Relaxed structures from a DFT study of these cases:
- Cl on Mo's site in Mo (Im-3m)
- interstitial Cl in Mo (Im-3m)

They can include metastable forms and reference structures, such as a clean host or a free molecule. Learned potentials proposed many of the starting structures, and made any amorphous part.

A periodic cell (1 Cl and 216 Mo atoms), relaxed in r2SCAN:
217
Lattice="-9.4532 9.4532 9.4532 9.4532 -9.4532 9.4532 9.4532 9.4532 -9.4532" pbc="T T T"
Mo 11.029 7.874 -7.851
Mo 7.839 11.048 -7.836
Mo 6.287 6.285 -6.285
Mo 9.456 6.299 -6.3
Mo 12.602 6.299 -6.3
Mo 9.412 9.434 -6.264
Mo 4.743 4.744 -4.742
Mo 7.885 4.727 -4.725
Mo 11.029 4.727 -4.726
Mo 14.172 4.727 -4.725
Mo 4.72 7.884 -4.72
Mo 7.869 7.875 -4.712
Mo 4.718 11.033 -4.718
Mo 7.865 11.032 -4.7
Mo 9.458 3.154 -3.154
Mo 12.599 3.154 -3.154
Mo 3.153 6.31 -3.153
Mo 6.303 6.302 -3.144
Mo 9.453 6.3 -3.148
Mo 6.293 9.449 -3.143
Mo 9.447 9.447 -3.135
Mo 3.147 9.455 -3.147
Mo 3.148 12.604 -3.148
Mo 6.296 12.598 -3.144
Mo 7.894 1.581 -1.581
Mo 11.029 1.581 -1.579
Mo 14.163 1.581 -1.581
Mo 4.728 4.73 -1.573
Mo 7.881 4.728 -1.576
Mo 11.029 4.729 -1.575
Mo 1.576 7.88 -1.575
Mo 4.723 7.878 -1.572
Mo 7.874 7.875 -1.571
Mo 1.576 11.032 -1.573
Mo 4.722 11.027 -1.572
Mo 7.873 11.026 -1.568
Mo 1.576 14.188 -1.572
Mo 4.729 14.172 -1.578
Mo 6.407 0.001 0
Mo 9.476 0.001 0
Mo 12.581 0.001 0
Mo 15.65 0.001 0
Cl 1.576 0.788 0
Mo 6.315 3.149 0
Mo 15.742 3.149 0
Mo 3.178 3.155 0
Mo 9.458 3.152 0
Mo 12.599 3.152 0
Mo 0.003 6.294 0
Mo 3.148 6.294 0
Mo 6.303 6.302 0
Mo 9.454 6.3 0
Mo 12.604 6.3 0
Mo 0.002 9.449 0
Mo 3.149 9.449 0
Mo 6.298 9.45 0
Mo 9.45 9.448 0
Mo 0 12.602 0
Mo 3.151 12.602 0
Mo 6.301 12.599 0
Mo 3.157 15.739 0
Mo 7.898 -1.58 1.582
Mo 11.029 -1.573 1.577
Mo 14.159 -1.58 1.582
Mo 4.765 1.595 1.617
Mo 7.894 1.581 1.581
Mo 11.029 1.581 1.579
Mo 14.163 1.581 1.581
Mo 1.576 4.743 1.581
Mo 4.728 4.73 1.573
Mo 7.881 4.728 1.576
Mo 11.029 4.729 1.575
Mo -1.572 7.878 1.572
Mo 1.576 7.88 1.575
Mo 4.723 7.878 1.572
Mo 7.874 7.875 1.571
Mo -1.571 11.027 1.572
Mo 1.576 11.032 1.573
Mo 4.722 11.027 1.572
Mo 7.873 11.026 1.568
Mo -1.578 14.172 1.578
Mo 1.576 14.188 1.572
Mo 4.729 14.172 1.578
Mo 1.576 1.729 1.964
Mo 9.459 -3.148 3.149
Mo 12.599 -3.148 3.149
Mo 6.303 6.302 3.144
Mo 9.453 6.3 3.148
Mo -3.142 9.449 3.143
Mo 6.293 9.449 3.143
Mo 9.447 9.447 3.135
Mo 0.004 9.455 3.147
Mo 3.147 9.455 3.147
Mo -3.145 12.598 3.144
Mo 0.003 12.604 3.148
Mo 3.148 12.604 3.148
Mo 6.296 12.598 3.144
Mo 6.317 -3.168 3.168
Mo 3.192 -0.019 3.189
Mo 6.328 -0.003 3.164
Mo 9.461 0.003 3.156
Mo 12.597 0.003 3.156
Mo 15.729 -0.003 3.164
Mo -0.045 3.198 3.22
Mo 3.196 3.198 3.22
Mo 6.317 3.154 3.159
Mo 9.458 3.154 3.154
Mo 12.599 3.154 3.154
Mo 15.74 3.154 3.159
Mo -0.002 6.31 3.153
Mo 3.153 6.31 3.153
Mo 7.861 -4.709 4.711
Mo 1.576 -1.574 4.739
Mo 4.735 -1.578 4.741
Mo 7.884 -1.569 4.733
Mo 11.029 -1.571 4.728
Mo 7.886 1.579 4.736
Mo 11.029 1.579 4.731
Mo -1.592 4.744 4.742
Mo 4.743 4.744 4.742
Mo 7.885 4.727 4.725
Mo 11.029 4.727 4.726
Mo 14.172 4.727 4.725
Mo -1.569 7.884 4.72
Mo 1.576 7.882 4.725
Mo 4.72 7.884 4.72
Mo 7.869 7.875 4.712
Mo -1.567 11.033 4.718
Mo 1.576 11.032 4.722
Mo 4.718 11.033 4.718
Mo 7.865 11.032 4.7
Mo 1.576 1.574 4.832
Mo 4.74 1.579 4.753
Mo 1.576 4.743 4.751
Mo 3.151 -3.153 6.305
Mo 6.301 -3.152 6.309
Mo 9.451 -3.143 6.3
Mo 3.157 -0.006 6.318
Mo 6.311 -0.004 6.31
Mo 9.457 0.002 6.306
Mo 6.309 3.145 6.309
Mo -0.007 3.155 6.323
Mo 3.158 3.155 6.323
Mo 9.456 3.151 6.305
Mo -3.136 6.285 6.285
Mo 0.006 6.305 6.304
Mo 3.145 6.305 6.304
Mo 6.287 6.285 6.285
Mo 9.456 6.299 6.3
Mo 12.602 6.299 6.3
Mo -6.261 9.434 6.264
Mo -3.125 9.45 6.289
Mo 6.276 9.45 6.289
Mo 9.412 9.434 6.264
Mo 0.008 9.456 6.297
Mo 3.143 9.456 6.297
Mo -3.136 12.607 6.294
Mo 6.287 12.607 6.294
Mo -4.658 7.831 7.833
Mo 7.809 7.831 7.833
Mo -4.688 11.048 7.836
Mo 7.839 11.048 7.836
Mo 4.724 -4.725 7.878
Mo 7.876 -4.724 7.88
Mo 11.029 -4.711 7.872
Mo 1.576 -1.576 7.883
Mo 4.73 -1.578 7.883
Mo 7.881 -1.576 7.881
Mo 1.576 1.575 7.9
Mo 4.731 1.573 7.885
Mo 7.882 1.573 7.882
Mo -1.573 4.724 7.883
Mo 1.576 4.729 7.884
Mo 4.724 4.724 7.883
Mo 7.875 4.718 7.876
Mo -1.555 7.874 7.871
Mo 1.576 7.881 7.876
Mo 4.706 7.874 7.871
Mo 11.029 7.874 7.851
Mo 9.426 -6.298 9.453
Mo 6.301 -3.152 9.453
Mo 3.154 -0.005 9.453
Mo 6.307 -0.003 9.453
Mo -0.002 3.148 9.453
Mo 3.153 3.148 9.453
Mo 6.303 3.146 9.453
Mo -3.126 6.286 9.453
Mo 0.007 6.3 9.453
Mo 3.144 6.3 9.453
Mo 6.277 6.286 9.453
Mo 9.448 6.286 9.453
Mo -5.913 9.3 9.453
Mo 9.064 9.3 9.453
Mo 4.724 -4.725 11.029
Mo 7.876 -4.724 11.026
Mo 1.576 -1.576 11.023
Mo 4.73 -1.578 11.024
Mo 1.576 1.575 11.006
Mo 4.731 1.573 11.021
Mo -1.573 4.724 11.023
Mo 1.576 4.729 11.022
Mo 4.724 4.724 11.023
Mo -4.658 7.831 11.073
Mo 7.809 7.831 11.073
Mo 3.151 -3.153 12.601
Mo 6.301 -3.152 12.597
Mo 3.157 -0.006 12.588
Mo -0.007 3.155 12.583
Mo 3.158 3.155 12.583
Mo 1.576 1.574 14.074
Mo 1.576 -1.574 14.167
Mo 4.735 -1.578 14.165
Mo 4.74 1.579 14.153
Mo 1.576 4.743 14.155
Mo -0.045 3.198 15.687
Mo 3.196 3.198 15.687
Mo 1.576 1.729 16.942

A periodic cell (1 Cl and 216 Mo atoms), relaxed in r2SCAN:
217
Lattice="-9.4532 9.4532 9.4532 9.4532 -9.4532 9.4532 9.4532 9.4532 -9.4532" pbc="T T T"
Mo 11.029 7.807 -7.807
Mo 9.447 6.288 -6.288
Mo 12.61 6.288 -6.288
Mo 9.412 9.453 -6.281
Mo 7.877 4.722 -4.722
Mo 11.029 4.725 -4.725
Mo 14.181 4.722 -4.722
Mo 4.718 7.877 -4.717
Mo 7.87 7.874 -4.712
Mo 4.718 11.029 -4.717
Mo 7.87 11.032 -4.712
Mo 6.321 3.167 -3.167
Mo 9.46 3.157 -3.157
Mo 12.597 3.157 -3.157
Mo 15.736 3.167 -3.167
Mo 9.454 6.305 -3.15
Mo 3.151 6.303 -3.148
Mo 6.302 6.306 -3.147
Mo 3.148 9.453 -3.145
Mo 6.297 9.453 -3.146
Mo 3.151 12.603 -3.148
Mo 6.302 12.6 -3.147
Mo 4.802 1.627 -1.627
Mo 7.909 1.586 -1.586
Mo 11.029 1.58 -1.58
Mo 14.148 1.586 -1.586
Mo 17.255 1.627 -1.627
Mo 1.576 4.733 -1.572
Mo 4.734 4.741 -1.579
Mo 7.886 4.737 -1.576
Mo 11.029 4.733 -1.577
Mo 1.576 7.878 -1.573
Mo 4.726 7.881 -1.572
Mo 7.878 7.881 -1.573
Mo 1.576 11.028 -1.573
Mo 4.726 11.026 -1.572
Mo 7.878 11.025 -1.573
Mo 1.576 14.173 -1.572
Mo 4.734 14.165 -1.579
Cl 1.576 0 0
Mo 3.717 0 0
Mo 6.462 0 0
Mo 9.488 0 0
Mo 12.569 0 0
Mo 15.595 0 0
Mo 18.34 0 0
Mo 3.192 3.172 0
Mo 6.338 3.167 0
Mo 9.465 3.159 0
Mo 12.592 3.159 0
Mo 15.719 3.167 0
Mo 0 6.301 0
Mo 3.151 6.301 0
Mo 6.307 6.307 0
Mo 9.456 6.309 0
Mo 0.001 9.453 0
Mo 3.15 9.453 0
Mo 6.302 9.453 0
Mo 0 12.606 0
Mo 3.151 12.606 0
Mo 4.802 -1.627 1.627
Mo 7.909 -1.586 1.586
Mo 11.029 -1.58 1.58
Mo 14.148 -1.586 1.586
Mo 17.255 -1.627 1.627
Mo 1.576 1.646 1.646
Mo 4.802 1.627 1.627
Mo 7.909 1.586 1.586
Mo 11.029 1.58 1.58
Mo 14.148 1.586 1.586
Mo 17.255 1.627 1.627
Mo 1.576 4.733 1.572
Mo 4.734 4.741 1.579
Mo 7.886 4.737 1.576
Mo 11.029 4.733 1.577
Mo 1.576 7.878 1.573
Mo 4.726 7.881 1.572
Mo 7.878 7.881 1.573
Mo 1.576 11.028 1.573
Mo 4.726 11.026 1.572
Mo 7.878 11.025 1.573
Mo 1.576 14.173 1.572
Mo 4.734 14.165 1.579
Mo 0.001 6.303 3.148
Mo 3.151 6.303 3.148
Mo 6.302 6.306 3.147
Mo -3.146 9.453 3.146
Mo 0.003 9.453 3.145
Mo 3.148 9.453 3.145
Mo 6.297 9.453 3.146
Mo 0.001 12.603 3.148
Mo 3.151 12.603 3.148
Mo 6.302 12.6 3.147
Mo 6.321 -3.167 3.167
Mo 9.46 -3.157 3.157
Mo 12.597 -3.157 3.157
Mo 15.736 -3.167 3.167
Mo 3.192 0 3.172
Mo 6.338 0 3.167
Mo 9.465 0 3.159
Mo 12.592 0 3.159
Mo 15.719 0 3.167
Mo -0.006 3.165 3.165
Mo 3.157 3.165 3.165
Mo 6.321 3.167 3.167
Mo 9.46 3.157 3.157
Mo 12.597 3.157 3.157
Mo 15.736 3.167 3.167
Mo 9.454 6.305 3.15
Mo 7.877 -4.722 4.722
Mo 11.029 -4.725 4.725
Mo 14.181 -4.722 4.722
Mo 1.576 -1.572 4.733
Mo 4.734 -1.579 4.741
Mo 7.886 -1.576 4.737
Mo 11.029 -1.577 4.733
Mo 1.576 1.572 4.733
Mo 4.734 1.579 4.741
Mo 7.886 1.576 4.737
Mo 11.029 1.577 4.733
Mo -1.577 4.732 4.732
Mo 1.576 4.728 4.728
Mo 4.728 4.732 4.732
Mo 7.877 4.722 4.722
Mo 11.029 4.725 4.725
Mo 14.181 4.722 4.722
Mo -1.567 7.877 4.717
Mo 1.576 7.877 4.72
Mo 4.718 7.877 4.717
Mo 7.87 7.874 4.712
Mo -1.567 11.029 4.717
Mo 1.576 11.03 4.72
Mo 4.718 11.029 4.717
Mo 7.87 11.032 4.712
Mo 9.447 -6.288 6.288
Mo 12.61 -6.288 6.288
Mo 9.454 -3.15 6.305
Mo 3.151 -3.148 6.303
Mo 6.302 -3.147 6.306
Mo 0 0 6.301
Mo 3.151 0 6.301
Mo 6.307 0 6.307
Mo 9.456 0 6.309
Mo 0.001 3.148 6.303
Mo 3.151 3.148 6.303
Mo 6.302 3.147 6.306
Mo 9.454 3.15 6.305
Mo -3.132 6.286 6.286
Mo 0.007 6.296 6.296
Mo 3.144 6.296 6.296
Mo 6.283 6.286 6.286
Mo 9.447 6.288 6.288
Mo 12.61 6.288 6.288
Mo -6.261 9.453 6.281
Mo -3.115 9.453 6.286
Mo 0.012 9.453 6.294
Mo 3.139 9.453 6.294
Mo 6.266 9.453 6.286
Mo 9.412 9.453 6.281
Mo 11.029 -7.807 7.807
Mo -4.651 7.826 7.826
Mo 7.802 7.826 7.826
Mo 11.029 7.807 7.807
Mo 4.718 -4.717 7.877
Mo 7.87 -4.712 7.874
Mo 1.576 -1.573 7.878
Mo 4.726 -1.572 7.881
Mo 7.878 -1.573 7.881
Mo 1.576 1.573 7.878
Mo 4.726 1.572 7.881
Mo 7.878 1.573 7.881
Mo -1.567 4.717 7.877
Mo 1.576 4.72 7.877
Mo 4.718 4.717 7.877
Mo 7.87 4.712 7.874
Mo -1.544 7.867 7.867
Mo 1.576 7.873 7.873
Mo 4.695 7.867 7.867
Mo 9.412 -6.281 9.453
Mo 3.148 -3.145 9.453
Mo 6.297 -3.146 9.453
Mo 0.001 0 9.453
Mo 3.15 0 9.453
Mo 6.302 0 9.453
Mo -3.146 3.146 9.453
Mo 0.003 3.145 9.453
Mo 3.148 3.145 9.453
Mo 6.297 3.146 9.453
Mo -6.261 6.281 9.453
Mo -3.115 6.286 9.453
Mo 0.012 6.294 9.453
Mo 3.139 6.294 9.453
Mo 6.266 6.286 9.453
Mo 9.412 6.281 9.453
Mo 4.718 -4.717 11.029
Mo 7.87 -4.712 11.032
Mo 1.576 -1.573 11.028
Mo 4.726 -1.572 11.026
Mo 7.878 -1.573 11.025
Mo 1.576 1.573 11.028
Mo 4.726 1.572 11.026
Mo 7.878 1.573 11.025
Mo -1.567 4.717 11.029
Mo 1.576 4.72 11.03
Mo 4.718 4.717 11.029
Mo 7.87 4.712 11.032
Mo 3.151 -3.148 12.603
Mo 6.302 -3.147 12.6
Mo 0 0 12.606
Mo 3.151 0 12.606
Mo 0.001 3.148 12.603
Mo 3.151 3.148 12.603
Mo 6.302 3.147 12.6
Mo 1.576 -1.572 14.173
Mo 4.734 -1.579 14.165
Mo 1.576 1.572 14.173
Mo 4.734 1.579 14.165

A periodic cell (1 Cl and 215 Mo atoms), relaxed in r2SCAN:
216
Lattice="-9.4532 9.4532 9.4532 9.4532 -9.4532 9.4532 9.4532 9.4532 -9.4532" pbc="T T T"
Mo 7.861 7.87 -7.861
Mo 7.874 11.018 -7.874
Mo 6.313 6.315 -6.313
Mo 9.453 9.421 -6.256
Mo 6.304 9.455 -6.304
Mo 4.727 7.876 -4.727
Mo 7.874 7.873 -4.711
Mo 4.727 11.023 -4.727
Mo 4.727 14.177 -4.727
Mo 3.153 3.152 -3.153
Mo 6.3 3.151 -3.151
Mo 9.453 3.151 -3.151
Mo 12.607 3.151 -3.151
Mo 3.151 6.302 -3.151
Mo 6.301 6.301 -3.156
Mo 3.15 9.457 -3.15
Mo 3.151 12.613 -3.151
Mo 9.453 6.3 -3.149
Mo 6.3 9.453 -3.15
Mo 4.727 1.578 -1.579
Mo 7.876 1.574 -1.576
Mo 11.03 1.574 -1.576
Mo 14.179 1.578 -1.579
Mo 1.581 4.73 -1.581
Mo 4.727 4.726 -1.574
Mo 7.877 4.725 -1.576
Mo 11.03 4.725 -1.576
Mo 1.575 7.876 -1.575
Mo 4.726 7.877 -1.576
Mo 7.878 7.877 -1.574
Mo 1.575 11.029 -1.575
Mo 4.726 11.03 -1.576
Mo 1.574 14.175 -1.574
Mo 4.723 14.181 -1.573
Mo 6.303 0.002 0
Mo 9.453 0 0
Mo 12.603 0.002 0
Cl 0 0.465 0
Mo 3.155 3.149 0
Mo 15.751 3.149 0
Mo 0 3.24 0
Mo 6.304 3.153 0
Mo 9.453 3.151 0
Mo 12.602 3.153 0
Mo 0 6.31 0
Mo 3.152 6.303 0
Mo 6.302 6.303 0
Mo 9.453 6.301 0
Mo 0 9.459 0
Mo 3.151 9.453 0
Mo 6.301 9.454 0
Mo 0 12.615 0
Mo 3.152 12.602 0
Mo 0 15.771 0
Mo 3.148 15.754 0
Mo 1.592 -1.583 1.592
Mo 4.742 -1.58 1.579
Mo 7.879 -1.577 1.575
Mo 11.027 -1.577 1.575
Mo 14.164 -1.58 1.579
Mo 1.58 1.565 1.58
Mo 4.727 1.578 1.579
Mo 7.876 1.574 1.576
Mo 11.03 1.574 1.576
Mo 14.179 1.578 1.579
Mo -1.581 4.73 1.581
Mo 1.581 4.73 1.581
Mo 4.727 4.726 1.574
Mo 7.877 4.725 1.576
Mo 11.03 4.725 1.576
Mo -1.575 7.876 1.575
Mo 1.575 7.876 1.575
Mo 4.726 7.877 1.576
Mo 7.878 7.877 1.574
Mo -1.575 11.029 1.575
Mo 1.575 11.029 1.575
Mo 4.726 11.03 1.576
Mo -1.574 14.175 1.574
Mo 1.574 14.175 1.574
Mo 4.723 14.181 1.573
Mo 3.14 -3.138 3.14
Mo 3.149 0.002 3.149
Mo 9.453 6.3 3.149
Mo 6.3 9.453 3.15
Mo 0 15.754 3.148
Mo 6.297 -3.152 3.152
Mo 9.453 -3.15 3.151
Mo 12.61 -3.152 3.152
Mo 6.303 0 3.153
Mo 9.453 0.001 3.152
Mo 12.603 0 3.153
Mo 0 3.149 3.155
Mo -3.153 3.152 3.153
Mo 3.153 3.152 3.153
Mo 6.3 3.151 3.151
Mo 9.453 3.151 3.151
Mo 12.607 3.151 3.151
Mo -3.151 6.302 3.151
Mo 0 6.303 3.152
Mo 3.151 6.302 3.151
Mo 6.301 6.301 3.156
Mo -3.15 9.457 3.15
Mo 0 9.453 3.151
Mo 3.15 9.457 3.15
Mo -3.151 12.613 3.151
Mo 0 12.602 3.152
Mo 3.151 12.613 3.151
Mo 7.879 -4.728 4.727
Mo 11.027 -4.728 4.727
Mo 1.579 -1.58 4.742
Mo 4.726 -1.577 4.726
Mo 7.877 -1.576 4.727
Mo 11.029 -1.576 4.727
Mo -1.579 1.578 4.727
Mo 1.579 1.578 4.727
Mo 4.726 1.57 4.726
Mo 7.877 1.577 4.727
Mo 11.029 1.577 4.727
Mo -1.574 4.726 4.727
Mo 1.574 4.726 4.727
Mo 4.726 4.724 4.726
Mo 7.88 4.727 4.73
Mo 11.026 4.727 4.73
Mo -4.727 7.876 4.727
Mo -1.576 7.877 4.726
Mo 1.576 7.877 4.726
Mo 4.727 7.876 4.727
Mo 7.874 7.873 4.711
Mo -4.727 11.023 4.727
Mo -1.576 11.03 4.726
Mo 1.576 11.03 4.726
Mo 4.727 11.023 4.727
Mo -4.727 14.177 4.727
Mo -1.573 14.181 4.723
Mo 1.573 14.181 4.723
Mo 4.727 14.177 4.727
Mo 6.3 -6.301 6.3
Mo 3.152 -3.152 6.297
Mo 6.302 -3.151 6.302
Mo 9.453 -3.151 6.301
Mo 0 0.002 6.303
Mo 3.153 0 6.303
Mo 6.303 0.004 6.303
Mo 9.453 0 6.302
Mo 9.453 3.149 6.301
Mo -3.151 3.151 6.3
Mo 0 3.153 6.304
Mo 3.151 3.151 6.3
Mo 6.303 3.16 6.303
Mo -6.313 6.315 6.313
Mo -3.156 6.301 6.301
Mo 0 6.303 6.302
Mo 3.156 6.301 6.301
Mo 6.313 6.315 6.313
Mo 9.453 6.301 6.305
Mo 9.453 9.421 6.256
Mo -6.304 9.455 6.304
Mo -3.15 9.453 6.3
Mo 0 9.454 6.301
Mo 3.15 9.453 6.3
Mo 6.304 9.455 6.304
Mo 4.727 -4.728 7.879
Mo 7.873 -4.723 7.873
Mo 1.575 -1.577 7.879
Mo 4.727 -1.576 7.877
Mo 7.878 -1.577 7.878
Mo -1.576 1.574 7.876
Mo 1.576 1.574 7.876
Mo 4.727 1.577 7.877
Mo 7.878 1.576 7.878
Mo -1.576 4.725 7.877
Mo 1.576 4.725 7.877
Mo 4.73 4.727 7.88
Mo 7.879 4.722 7.879
Mo -7.861 7.87 7.861
Mo -4.711 7.873 7.874
Mo -1.574 7.877 7.878
Mo 1.574 7.877 7.878
Mo 4.711 7.873 7.874
Mo 7.861 7.87 7.861
Mo -7.874 11.018 7.874
Mo 7.874 11.018 7.874
Mo 3.151 -3.15 9.453
Mo 6.301 -3.151 9.453
Mo 0 0 9.453
Mo 3.152 0.001 9.453
Mo 6.302 0 9.453
Mo 6.301 3.149 9.453
Mo -3.151 3.151 9.453
Mo 0 3.151 9.453
Mo 3.151 3.151 9.453
Mo -3.149 6.3 9.453
Mo 0 6.301 9.453
Mo 3.149 6.3 9.453
Mo 6.305 6.301 9.453
Mo -6.256 9.421 9.453
Mo 6.256 9.421 9.453
Mo 4.727 -4.728 11.027
Mo 1.575 -1.577 11.027
Mo 4.727 -1.576 11.029
Mo -1.576 1.574 11.03
Mo 1.576 1.574 11.03
Mo 4.727 1.577 11.029
Mo -1.576 4.725 11.03
Mo 1.576 4.725 11.03
Mo 4.73 4.727 11.026
Mo 3.152 -3.152 12.61
Mo 0 0.002 12.603
Mo 3.153 0 12.603
Mo -3.151 3.151 12.607
Mo 0 3.153 12.602
Mo 3.151 3.151 12.607
Mo 1.579 -1.58 14.164
Mo -1.579 1.578 14.179
Mo 1.579 1.578 14.179
Mo 0 3.149 15.751
